Relaxed point defects in NiSi64 (R-3m)

Each is one defect in a periodic cell, named by the atoms that it adds and removes. Nearby atoms may have rearranged, and its site needn't be the most stable one. Unless it was free, the lattice is the bulk crystal's, which may come from another functional.

Co in place of one Ni atom (CoNiSi128, charge -1), loosely relaxed in r2SCAN:
130
Lattice="-7.7048 -13.3452 0 -15.4097 0 0 0 -8.8968 -12.6054" pbc="T T T"
Si -21.138 -21.114 -12.191
Si -17.345 -21.133 -12.228
Si -13.477 -21.137 -12.227
Si -9.68 -21.107 -12.195
Si -19.265 -17.801 -12.229
Si -15.407 -17.798 -12.201
Si -11.551 -17.8 -12.228
Si -7.701 -17.84 -12.196
Si -17.333 -14.455 -12.23
Si -13.488 -14.451 -12.231
Si -9.63 -14.459 -12.225
Si -5.777 -14.459 -12.224
Si -15.404 -11.181 -12.196
Si -11.594 -11.101 -12.205
Si -7.704 -11.125 -12.226
Si -3.814 -11.105 -12.199
Co -15.417 -8.909 -12.02
Si -19.268 -17.794 -9.867
Si -11.552 -17.796 -9.866
Si -13.485 -14.45 -9.868
Si -9.626 -14.453 -9.861
Si -5.786 -14.454 -9.859
Si -17.338 -14.45 -9.868
Si -15.412 -11.139 -9.854
Si -7.707 -11.13 -9.861
Si -9.637 -7.788 -9.866
Si -5.774 -7.789 -9.865
Si -15.41 -17.792 -9.831
Si -7.706 -17.794 -9.835
Si -11.567 -11.119 -9.843
Si -3.85 -11.121 -9.838
Si -13.464 -7.772 -9.848
Si -1.946 -7.775 -9.849
Si -21.184 -18.904 -9.053
Si -17.348 -18.914 -9.078
Si -13.469 -18.915 -9.08
Si -9.631 -18.906 -9.054
Si -19.261 -15.57 -9.089
Si -15.409 -15.554 -9.078
Si -11.556 -15.57 -9.091
Si -7.704 -15.57 -9.058
Si -17.333 -12.237 -9.053
Si -13.485 -12.237 -9.052
Si -9.636 -12.232 -9.065
Si -5.777 -12.234 -9.061
Si -15.405 -8.898 -9.133
Si -11.552 -8.899 -9.051
Si -7.704 -8.901 -9.09
Si -3.854 -8.9 -9.052
Si -19.276 -15.564 -6.73
Si -11.551 -15.565 -6.732
Si -7.707 -15.566 -6.694
Si -15.415 -15.52 -6.719
Si -17.335 -12.236 -6.692
Si -13.483 -12.234 -6.69
Si -9.629 -12.236 -6.7
Si -5.784 -12.235 -6.697
Si -15.409 -8.896 -6.745
Si -11.556 -8.897 -6.69
Si -7.707 -8.906 -6.731
Si -3.854 -8.898 -6.692
Si -13.479 -5.561 -6.694
Si -9.676 -5.58 -6.72
Si -5.733 -5.587 -6.721
Si -1.929 -5.56 -6.694
Ni -7.705 -4.449 -6.304
Si -21.186 -16.685 -5.913
Si -17.381 -16.656 -5.889
Si -13.438 -16.663 -5.889
Si -9.635 -16.684 -5.914
Si -11.555 -13.35 -5.916
Si -19.26 -13.349 -5.916
Si -15.406 -13.337 -5.88
Si -7.704 -13.347 -5.899
Si -17.324 -10.006 -5.923
Si -13.491 -10.005 -5.918
Si -9.627 -10.011 -5.915
Si -5.781 -10.008 -5.916
Si -15.407 -6.683 -5.925
Si -11.562 -6.681 -5.879
Si -7.699 -6.723 -5.89
Si -3.84 -6.682 -5.88
Si -19.269 -13.352 -3.555
Si -11.548 -13.355 -3.552
Si -17.332 -10.008 -3.557
Si -13.484 -10.009 -3.553
Si -9.617 -10.014 -3.552
Si -5.79 -10.012 -3.554
Si -15.409 -6.68 -3.559
Si -13.48 -3.326 -3.552
Si -1.93 -3.327 -3.552
Si -15.409 -13.348 -3.522
Si -7.705 -13.346 -3.537
Si -11.552 -6.674 -3.52
Si -7.705 -6.689 -3.531
Si -3.859 -6.673 -3.523
Si -9.645 -3.329 -3.53
Si -5.766 -3.33 -3.531
Si -21.188 -14.457 -2.75
Si -19.262 -11.124 -2.787
Si -15.407 -11.119 -2.754
Si -11.549 -11.126 -2.783
Si -17.332 -7.789 -2.758
Si -13.483 -7.79 -2.754
Si -15.408 -4.451 -2.79
Si -7.704 -4.451 -2.777
Si -17.342 -14.454 -2.744
Si -13.472 -14.456 -2.744
Si -9.626 -14.462 -2.745
Si -7.699 -11.128 -2.742
Si -9.626 -7.799 -2.741
Si -5.779 -7.799 -2.741
Si -11.563 -4.447 -2.744
Si -3.844 -4.447 -2.744
Si -7.71 -11.153 -0.384
Si -19.268 -11.123 -0.426
Si -15.412 -11.121 -0.389
Si -11.561 -11.121 -0.423
Si -17.333 -7.789 -0.392
Si -13.486 -7.786 -0.389
Si -9.614 -7.797 -0.38
Si -5.794 -7.796 -0.38
Si -7.707 -4.45 -0.407
Si -15.414 -4.446 -0.43
Si -11.562 -4.432 -0.384
Si -3.851 -4.433 -0.383
Si -13.512 -1.098 -0.397
Si -9.647 -1.118 -0.384
Si -5.762 -1.122 -0.383
Si -1.906 -1.096 -0.39

Co in place of one Ni atom (CoNiSi128, atomic moments summing to 1.1 μB), relaxed in r2SCAN:
130
Lattice="-7.7048 -13.3452 0 -15.4097 0 0 0 -8.8968 -12.6054" pbc="T T T"
Co -15.41 -8.895 -12.577
Si -21.121 -21.107 -12.203
Si -17.343 -21.13 -12.22
Si -13.481 -21.131 -12.221
Si -9.7 -21.098 -12.21
Si -19.261 -17.796 -12.223
Si -15.408 -17.798 -12.196
Si -11.557 -17.794 -12.223
Si -7.701 -17.788 -12.172
Si -17.331 -14.455 -12.224
Si -13.489 -14.451 -12.224
Si -9.623 -14.46 -12.221
Si -5.783 -14.458 -12.22
Si -15.403 -11.182 -12.201
Si -11.535 -11.136 -12.172
Si -7.701 -11.124 -12.222
Si -3.863 -11.134 -12.172
Si -19.266 -17.795 -9.863
Si -11.555 -17.797 -9.864
Si -17.336 -14.451 -9.865
Si -13.487 -14.451 -9.864
Si -9.627 -14.458 -9.858
Si -5.785 -14.457 -9.856
Si -7.706 -11.129 -9.858
Si -9.638 -7.785 -9.86
Si -5.773 -7.786 -9.861
Si -15.411 -17.791 -9.828
Si -7.705 -17.794 -9.818
Si -15.411 -11.142 -9.838
Si -11.556 -11.125 -9.817
Si -3.856 -11.126 -9.817
Si -13.468 -7.776 -9.839
Si -1.942 -7.778 -9.843
Si -17.346 -18.912 -9.074
Si -13.471 -18.913 -9.076
Si -19.261 -15.57 -9.089
Si -15.409 -15.555 -9.074
Si -11.558 -15.571 -9.09
Si -7.704 -15.567 -9.051
Si -9.623 -12.241 -9.053
Si -5.785 -12.241 -9.051
Si -15.408 -8.901 -9.085
Si -7.704 -8.9 -9.092
Si -21.181 -18.904 -9.047
Si -9.635 -18.906 -9.05
Si -17.336 -12.242 -9.043
Si -13.482 -12.241 -9.044
Si -11.551 -8.898 -9.047
Si -3.855 -8.898 -9.049
Si -19.272 -15.563 -6.732
Si -11.555 -15.565 -6.734
Si -7.707 -15.564 -6.688
Si -15.415 -15.52 -6.716
Si -17.333 -12.238 -6.682
Si -13.487 -12.236 -6.683
Si -9.624 -12.239 -6.689
Si -5.788 -12.238 -6.688
Si -15.411 -8.893 -6.716
Si -11.557 -8.893 -6.686
Si -7.707 -8.904 -6.735
Si -3.854 -8.894 -6.688
Si -13.475 -5.562 -6.685
Si -9.675 -5.581 -6.717
Si -5.734 -5.588 -6.717
Si -1.933 -5.562 -6.687
Ni -7.705 -4.449 -6.302
Si -21.183 -16.68 -5.918
Si -17.38 -16.656 -5.888
Si -13.439 -16.662 -5.888
Si -9.639 -16.681 -5.92
Si -19.263 -13.35 -5.917
Si -11.556 -13.351 -5.918
Si -7.704 -13.35 -5.883
Si -15.407 -13.34 -5.87
Si -17.328 -10.007 -5.918
Si -13.489 -10.006 -5.915
Si -9.626 -10.009 -5.922
Si -5.783 -10.007 -5.922
Si -15.407 -6.677 -5.917
Si -11.559 -6.679 -5.871
Si -7.7 -6.723 -5.889
Si -3.843 -6.681 -5.873
Si -19.259 -13.345 -3.555
Si -11.564 -13.345 -3.557
Si -17.328 -10.002 -3.555
Si -13.493 -10.001 -3.552
Si -9.633 -10.002 -3.56
Si -5.778 -10.001 -3.561
Si -15.41 -6.679 -3.554
Si -13.48 -3.339 -3.555
Si -1.934 -3.341 -3.557
Si -15.411 -13.345 -3.513
Si -7.707 -13.342 -3.515
Si -11.556 -6.673 -3.515
Si -7.705 -6.688 -3.532
Si -3.855 -6.673 -3.517
Si -9.643 -3.33 -3.53
Si -5.768 -3.331 -3.531
Si -21.173 -14.466 -2.762
Si -9.647 -14.468 -2.767
Si -19.257 -11.117 -2.79
Si -11.56 -11.118 -2.789
Si -7.703 -11.1 -2.767
Si -15.409 -4.452 -2.789
Si -7.704 -4.452 -2.777
Si -17.341 -14.458 -2.743
Si -13.477 -14.459 -2.744
Si -15.409 -11.116 -2.747
Si -17.331 -7.786 -2.749
Si -13.486 -7.785 -2.747
Si -9.627 -7.793 -2.74
Si -5.78 -7.792 -2.74
Si -11.559 -4.446 -2.741
Si -3.849 -4.448 -2.741
Si -19.251 -11.109 -0.434
Si -15.413 -11.12 -0.384
Si -11.58 -11.107 -0.434
Si -7.712 -11.061 -0.404
Si -17.331 -7.786 -0.386
Si -13.492 -7.784 -0.384
Si -9.625 -7.791 -0.38
Si -5.784 -7.788 -0.38
Si -15.413 -4.455 -0.434
Si -11.557 -4.449 -0.382
Si -7.706 -4.446 -0.409
Si -3.854 -4.447 -0.382
Si -13.416 -1.145 -0.395
Si -9.634 -1.112 -0.384
Si -5.772 -1.114 -0.384
Si -1.993 -1.136 -0.403

One interstitial H atom (HNiSi64, charge +1), loosely relaxed in r2SCAN:
66
Lattice="-7.7048 4.4484 6.3027 -7.7048 -4.4484 -6.3027 0 -8.8968 6.3027" pbc="T T T"
Si -7.701 -6.659 -3.478
Si -9.631 -3.308 -3.513
Si -5.771 -3.297 -3.476
Si -7.705 -4.418 -2.732
Si -1.993 -1.046 -0.464
Si -7.706 -11.042 -0.401
Si -9.627 -7.753 -0.363
Si -5.775 -7.76 -0.387
Si -11.563 -4.406 -0.373
Si -7.709 -4.428 -0.374
Si -3.854 -4.43 -0.371
Si -13.338 -1.053 -0.436
Si -9.561 -1.076 -0.382
Si -5.732 -1.083 -0.362
H -13.94 -2.545 0.05
Si -7.699 -8.843 0.443
Si -9.639 -5.525 0.418
Si -5.785 -5.535 0.411
Si -11.459 -2.181 0.44
Si -7.656 -2.203 0.413
Si -3.819 -2.214 0.449
Si -3.867 -8.872 2.739
Si -11.538 -8.877 2.754
Si -7.695 -8.867 2.796
Si -13.485 -5.533 2.756
Si -9.628 -5.538 2.775
Si -5.777 -5.533 2.769
Si -1.928 -5.539 2.771
Si -11.546 -2.19 2.794
Si -7.696 -2.206 2.769
Si -3.835 -2.196 2.802
Si -9.634 1.131 2.756
Si -5.769 1.12 2.772
Si -11.563 -6.653 3.531
Si -3.852 -6.652 3.54
Si -7.711 0.025 3.541
Si -9.619 -9.979 3.567
Si -5.767 -9.969 3.586
Si -7.699 -6.638 3.569
Si -13.47 -3.318 3.561
Si -9.622 -3.314 3.564
Si -5.772 -3.309 3.56
Si -1.926 -3.323 3.586
Si -11.548 0.034 3.577
Si -3.845 0.033 3.575
Si -11.549 -6.675 5.882
Si -7.693 -6.643 5.927
Si -3.855 -6.637 5.894
Si -9.631 -3.351 5.92
Si -5.77 -3.304 5.917
Si -7.769 -0.049 5.894
Ni -7.654 4.374 6.242
Si -9.619 -7.756 6.704
Si -5.765 -7.757 6.717
Si -1.946 -7.726 6.739
Si -11.573 -4.446 6.691
Si -7.686 -4.419 6.714
Si -3.846 -4.42 6.702
Si -9.673 -1.133 6.72
Si -5.793 -1.073 6.704
Si -13.487 -7.679 6.788
Si -7.772 2.156 6.778
Si -7.701 -4.419 9.074
Si -9.647 -5.532 9.8
Si -5.764 -5.544 9.818
Si -7.7 -2.188 9.848

One interstitial H atom (HNi2Si128, charge -1), relaxed in r2SCAN:
131
Lattice="-7.7048 -13.3452 0 -15.4097 0 0 0 -8.8968 -12.6054" pbc="T T T"
Ni -15.413 -8.907 -12.529
Si -21.156 -21.112 -12.175
Si -17.343 -21.124 -12.227
Si -13.478 -21.129 -12.225
Si -9.666 -21.109 -12.175
Si -19.256 -17.798 -12.225
Si -15.406 -17.796 -12.195
Si -11.557 -17.798 -12.223
Si -7.701 -17.798 -12.18
Si -17.328 -14.461 -12.224
Si -13.493 -14.455 -12.225
Si -9.629 -14.458 -12.217
Si -5.779 -14.458 -12.214
Si -15.409 -11.16 -12.172
Si -11.561 -11.121 -12.184
Si -7.705 -11.125 -12.218
Si -3.847 -11.124 -12.179
H -15.348 -8.931 -11.008
Si -19.264 -17.79 -9.864
Si -11.555 -17.793 -9.862
Si -17.34 -14.459 -9.863
Si -13.486 -14.453 -9.864
Si -9.629 -14.453 -9.854
Si -5.787 -14.453 -9.851
Si -7.709 -11.127 -9.855
Si -9.635 -7.786 -9.866
Si -5.778 -7.787 -9.864
Si -15.409 -17.795 -9.825
Si -7.705 -17.804 -9.817
Si -15.423 -11.173 -9.811
Si -11.573 -11.113 -9.822
Si -3.843 -11.117 -9.816
Si -1.972 -7.757 -9.811
Si -13.445 -7.748 -9.813
Si -15.411 -8.897 -9.16
Si -17.348 -18.914 -9.074
Si -13.468 -18.915 -9.073
Si -19.261 -15.57 -9.092
Si -15.409 -15.557 -9.074
Si -11.561 -15.57 -9.092
Si -7.706 -15.57 -9.056
Si -9.636 -12.231 -9.059
Si -5.779 -12.233 -9.056
Si -7.705 -8.895 -9.093
Si -21.163 -18.892 -9.032
Si -9.649 -18.898 -9.03
Si -17.336 -12.264 -9.031
Si -13.489 -12.253 -9.038
Si -11.544 -8.883 -9.039
Si -3.868 -8.886 -9.031
Si -15.423 -8.891 -6.752
Si -19.274 -15.563 -6.733
Si -11.554 -15.564 -6.733
Si -7.708 -15.564 -6.692
Si -15.416 -15.523 -6.716
Si -17.334 -12.238 -6.678
Si -13.489 -12.232 -6.682
Si -9.629 -12.236 -6.694
Si -5.786 -12.235 -6.693
Si -11.563 -8.898 -6.682
Si -7.709 -8.905 -6.733
Si -3.853 -8.9 -6.678
Si -13.478 -5.561 -6.678
Si -9.677 -5.581 -6.716
Si -5.731 -5.589 -6.714
Si -1.928 -5.56 -6.677
Ni -7.705 -4.451 -6.302
Si -21.187 -16.683 -5.918
Si -17.383 -16.657 -5.888
Si -13.438 -16.665 -5.887
Si -9.636 -16.682 -5.917
Si -19.261 -13.347 -5.919
Si -15.407 -13.34 -5.871
Si -11.561 -13.348 -5.919
Si -7.704 -13.346 -5.892
Si -17.321 -10.007 -5.913
Si -13.505 -9.999 -5.919
Si -9.631 -10.008 -5.918
Si -5.782 -10.007 -5.917
Si -15.406 -6.687 -5.915
Si -11.561 -6.682 -5.87
Si -7.699 -6.723 -5.886
Si -3.84 -6.683 -5.87
Si -19.259 -13.349 -3.564
Si -11.56 -13.35 -3.561
Si -17.335 -10.011 -3.553
Si -13.485 -10.009 -3.557
Si -9.631 -10.009 -3.56
Si -5.78 -10.008 -3.561
Si -15.408 -6.672 -3.554
Si -13.479 -3.337 -3.562
Si -1.932 -3.336 -3.561
Si -15.41 -13.351 -3.515
Si -7.705 -13.347 -3.522
Si -11.555 -6.673 -3.514
Si -7.705 -6.69 -3.529
Si -3.854 -6.673 -3.514
Si -9.646 -3.329 -3.529
Si -5.765 -3.33 -3.529
Si -21.167 -14.469 -2.774
Si -9.647 -14.47 -2.768
Si -19.261 -11.124 -2.783
Si -15.407 -11.119 -2.752
Si -11.555 -11.126 -2.781
Si -7.701 -11.104 -2.769
Si -17.326 -7.79 -2.754
Si -13.487 -7.79 -2.752
Si -7.704 -4.451 -2.776
Si -15.409 -4.446 -2.783
Si -17.343 -14.457 -2.74
Si -13.474 -14.457 -2.74
Si -9.628 -7.796 -2.741
Si -5.778 -7.796 -2.74
Si -11.562 -4.445 -2.74
Si -3.845 -4.446 -2.74
Si -19.265 -11.114 -0.427
Si -15.411 -11.119 -0.388
Si -11.559 -11.119 -0.421
Si -7.709 -11.076 -0.421
Si -17.33 -7.788 -0.39
Si -13.487 -7.785 -0.388
Si -9.625 -7.791 -0.38
Si -5.782 -7.79 -0.38
Si -15.416 -4.449 -0.427
Si -11.563 -4.443 -0.38
Si -7.706 -4.45 -0.407
Si -3.85 -4.445 -0.379
Si -13.447 -1.132 -0.425
Si -9.64 -1.112 -0.38
Si -5.771 -1.116 -0.38
Si -1.97 -1.131 -0.42

One interstitial Ag atom (AgNiSi64, charge +1), relaxed in r2SCAN:
66
Lattice="-7.7048 4.4484 6.3027 -7.7048 -4.4484 -6.3027 0 -8.8968 6.3027" pbc="T T T"
Si -7.698 -6.675 -3.55
Si -5.775 -3.336 -3.552
Si -9.657 -3.397 -3.514
Si -7.693 -4.452 -2.769
Si -1.945 -1.296 -0.483
Si -7.65 -11.052 -0.443
Si -9.62 -7.724 -0.424
Si -5.685 -7.724 -0.441
Si -3.848 -4.451 -0.403
Si -11.571 -4.442 -0.388
Si -7.703 -4.444 -0.414
Si -13.427 -1.142 -0.426
Si -5.768 -1.113 -0.404
Si -9.624 -1.11 -0.342
Si -7.586 -8.765 0.387
Si -9.632 -5.521 0.396
Si -5.774 -5.531 0.389
Si -11.542 -2.231 0.424
Si -7.687 -2.225 0.383
Si -3.874 -2.249 0.42
Ag -9.57 -10.097 1.089
Si -3.856 -8.904 2.727
Si -13.487 -5.551 2.734
Si -5.778 -5.556 2.745
Si -1.93 -5.554 2.732
Si -9.628 -5.543 2.749
Si -7.702 -2.224 2.735
Si -9.637 1.095 2.718
Si -5.785 1.105 2.732
Si -11.58 -8.875 2.753
Si -7.667 -8.86 2.796
Si -11.548 -2.214 2.769
Si -3.849 -2.224 2.774
Si -5.761 -10.016 3.545
Si -3.85 -6.677 3.502
Si -11.559 -6.648 3.518
Si -13.473 -3.327 3.518
Si -9.62 -3.324 3.546
Si -5.785 -3.331 3.525
Si -1.916 -3.336 3.529
Si -11.558 0.013 3.544
Si -7.71 0.003 3.513
Si -9.635 -10.006 3.63
Si -7.707 -6.633 3.558
Si -3.887 -0.006 3.567
Si -3.893 -6.714 5.85
Si -11.565 -6.674 5.868
Si -7.717 -6.657 5.911
Si -9.618 -3.332 5.904
Si -5.833 -3.298 5.876
Si -7.704 -0.002 5.867
Si -3.927 -4.397 6.642
Si -2.008 -7.987 6.684
Si -13.461 -7.78 6.706
Si -9.644 -7.771 6.674
Si -5.805 -7.79 6.682
Si -11.534 -4.454 6.676
Si -7.709 -4.439 6.709
Si -9.626 -1.102 6.68
Si -5.791 -1.092 6.687
Si -7.668 2.193 6.706
Si -7.702 -4.446 9.073
Si -9.643 -5.583 9.789
Si -5.772 -5.575 9.828
Si -7.709 -2.199 9.814
Ni -7.743 -4.427 12.224

One interstitial Ag atom (AgNiSi64, charge -1), loosely relaxed in r2SCAN:
66
Lattice="-7.7048 4.4484 6.3027 -7.7048 -4.4484 -6.3027 0 -8.8968 6.3027" pbc="T T T"
Ni -7.694 -4.457 -6.146
Si -7.607 -4.398 -3.905
Si -7.647 -6.825 -3.6
Si -9.712 -3.244 -3.617
Si -5.637 -3.289 -3.522
Ag -9.04 -5.269 -2.142
Si -7.689 -11.1 -0.428
Si -5.787 -7.796 -0.359
Si -13.445 -1.136 -0.434
Si -9.628 -1.134 -0.354
Si -5.778 -1.137 -0.352
Si -1.952 -1.142 -0.433
Si -9.639 -7.803 -0.321
Si -11.556 -4.462 -0.304
Si -3.851 -4.456 -0.344
Si -7.746 -4.489 -0.224
Si -7.703 -8.916 0.443
Si -5.793 -5.567 0.423
Si -7.707 -2.254 0.422
Si -11.563 -2.22 0.447
Si -3.836 -2.223 0.445
Si -9.64 -5.582 0.576
Si -3.851 -8.915 2.744
Si -9.617 1.095 2.75
Si -11.547 -8.92 2.754
Si -7.693 -8.912 2.802
Si -13.484 -5.565 2.752
Si -5.78 -5.564 2.761
Si -1.925 -5.589 2.752
Si -11.543 -2.229 2.808
Si -7.695 -2.245 2.766
Si -3.842 -2.226 2.812
Si -5.785 1.102 2.765
Si -9.665 -5.603 2.887
Si -3.867 -6.684 3.504
Si -7.701 -0.023 3.518
Si -9.629 -9.993 3.596
Si -5.759 -9.998 3.596
Si -11.591 -6.705 3.554
Si -7.695 -6.681 3.597
Si -13.451 -3.365 3.599
Si -1.916 -3.387 3.609
Si -9.618 -3.349 3.59
Si -5.776 -3.347 3.584
Si -11.505 -0.004 3.613
Si -3.875 0.029 3.622
Si -3.885 -6.684 5.84
Si -11.551 -6.694 5.873
Si -5.779 -3.35 5.943
Si -9.635 -3.343 5.944
Si -7.709 -0.032 5.852
Si -7.691 -6.69 5.954
Si -13.422 -7.76 6.742
Si -9.633 -7.794 6.696
Si -5.765 -7.805 6.713
Si -1.978 -7.747 6.66
Si -11.567 -4.47 6.694
Si -7.707 -4.452 6.733
Si -3.856 -4.481 6.711
Si -9.627 -1.111 6.712
Si -5.794 -1.115 6.71
Si -7.696 2.145 6.669
Si -7.7 -4.457 9.097
Si -9.648 -5.579 9.84
Si -5.748 -5.574 9.843
Si -7.695 -2.204 9.84

One interstitial Ag atom (AgNi2Si128, atomic moments summing to 0.2 μB), loosely relaxed in r2SCAN:
131
Lattice="-7.7048 -13.3452 0 -15.4097 0 0 0 -8.8968 -12.6054" pbc="T T T"
Ni -7.707 -22.179 -12.55
Si -21.089 -21.144 -12.21
Si -17.336 -21.133 -12.222
Si -13.485 -21.134 -12.222
Si -9.731 -21.137 -12.208
Si -19.263 -17.793 -12.219
Si -15.409 -17.793 -12.193
Si -11.556 -17.793 -12.219
Si -7.703 -17.746 -12.218
Si -17.332 -14.453 -12.223
Si -13.489 -14.45 -12.221
Si -9.628 -14.448 -12.221
Si -5.779 -14.446 -12.219
Si -15.405 -11.157 -12.188
Si -11.548 -11.127 -12.181
Si -7.702 -11.124 -12.219
Si -3.857 -11.129 -12.177
Ag -7.72 -20.031 -10.672
Si -19.255 -17.787 -9.861
Si -11.568 -17.791 -9.861
Si -17.336 -14.452 -9.864
Si -13.49 -14.453 -9.862
Si -9.642 -14.441 -9.86
Si -5.773 -14.439 -9.858
Si -7.707 -11.132 -9.856
Si -9.621 -7.78 -9.863
Si -5.791 -7.782 -9.864
Si -15.411 -17.792 -9.824
Si -7.708 -17.692 -9.774
Si -15.413 -11.16 -9.828
Si -11.559 -11.144 -9.822
Si -3.858 -11.146 -9.818
Si -13.371 -7.835 -9.778
Si -2.054 -7.837 -9.776
Si -17.343 -18.913 -9.07
Si -13.473 -18.916 -9.073
Si -19.259 -15.566 -9.086
Si -15.41 -15.556 -9.07
Si -11.561 -15.569 -9.086
Si -9.626 -12.24 -9.055
Si -5.782 -12.24 -9.054
Si -7.704 -8.905 -9.089
Si -21.148 -18.893 -9.017
Si -9.668 -18.893 -9.018
Si -7.702 -15.481 -9.034
Si -17.335 -12.252 -9.039
Si -13.484 -12.252 -9.039
Si -3.936 -8.951 -9.006
Si -15.412 -8.946 -9.036
Si -11.475 -8.944 -9.008
Si -19.273 -15.565 -6.728
Si -11.555 -15.568 -6.728
Si -7.708 -15.563 -6.679
Si -15.415 -15.521 -6.712
Si -17.331 -12.237 -6.682
Si -13.49 -12.235 -6.68
Si -9.635 -12.241 -6.693
Si -5.781 -12.238 -6.693
Si -15.415 -8.902 -6.677
Si -11.555 -8.895 -6.661
Si -7.708 -8.902 -6.731
Si -3.86 -8.898 -6.661
Si -13.48 -5.561 -6.664
Si -9.674 -5.578 -6.715
Si -5.736 -5.585 -6.717
Si -1.932 -5.557 -6.667
Ni -7.706 -4.449 -6.302
Si -21.184 -16.68 -5.918
Si -17.38 -16.654 -5.885
Si -13.44 -16.663 -5.887
Si -9.636 -16.68 -5.916
Si -19.256 -13.351 -5.919
Si -11.561 -13.353 -5.917
Si -15.408 -13.342 -5.87
Si -7.705 -13.349 -5.905
Si -17.335 -10.016 -5.904
Si -13.486 -10.013 -5.902
Si -9.624 -10.013 -5.927
Si -5.783 -10.011 -5.926
Si -15.409 -6.678 -5.909
Si -11.556 -6.676 -5.869
Si -7.698 -6.722 -5.889
Si -3.848 -6.679 -5.87
Si -19.258 -13.351 -3.558
Si -11.564 -13.351 -3.555
Si -9.647 -9.992 -3.575
Si -5.768 -9.989 -3.578
Si -13.483 -3.337 -3.559
Si -1.933 -3.338 -3.557
Si -7.708 -13.365 -3.546
Si -15.411 -13.349 -3.513
Si -17.333 -10.003 -3.544
Si -13.492 -10.005 -3.541
Si -15.412 -6.677 -3.546
Si -11.559 -6.669 -3.513
Si -7.706 -6.685 -3.532
Si -3.854 -6.669 -3.514
Si -9.645 -3.328 -3.529
Si -5.768 -3.329 -3.531
Si -7.702 -11.108 -2.886
Si -21.174 -14.467 -2.779
Si -9.643 -14.469 -2.776
Si -19.263 -11.124 -2.79
Si -11.557 -11.125 -2.787
Si -15.41 -4.449 -2.782
Si -7.705 -4.449 -2.777
Si -17.341 -14.458 -2.743
Si -13.476 -14.46 -2.742
Si -15.41 -11.121 -2.747
Si -17.332 -7.787 -2.748
Si -13.486 -7.787 -2.747
Si -9.629 -7.787 -2.747
Si -5.778 -7.786 -2.749
Si -11.561 -4.442 -2.742
Si -3.847 -4.443 -2.741
Si -7.707 -11.061 -0.567
Si -19.239 -11.105 -0.433
Si -15.413 -11.113 -0.383
Si -11.589 -11.103 -0.431
Si -17.335 -7.784 -0.385
Si -13.49 -7.781 -0.384
Si -9.646 -7.771 -0.391
Si -5.769 -7.766 -0.392
Si -15.414 -4.448 -0.423
Si -11.564 -4.444 -0.382
Si -7.707 -4.445 -0.407
Si -3.851 -4.442 -0.38
Si -13.448 -1.146 -0.424
Si -9.636 -1.111 -0.384
Si -5.773 -1.113 -0.384
Si -1.966 -1.14 -0.421
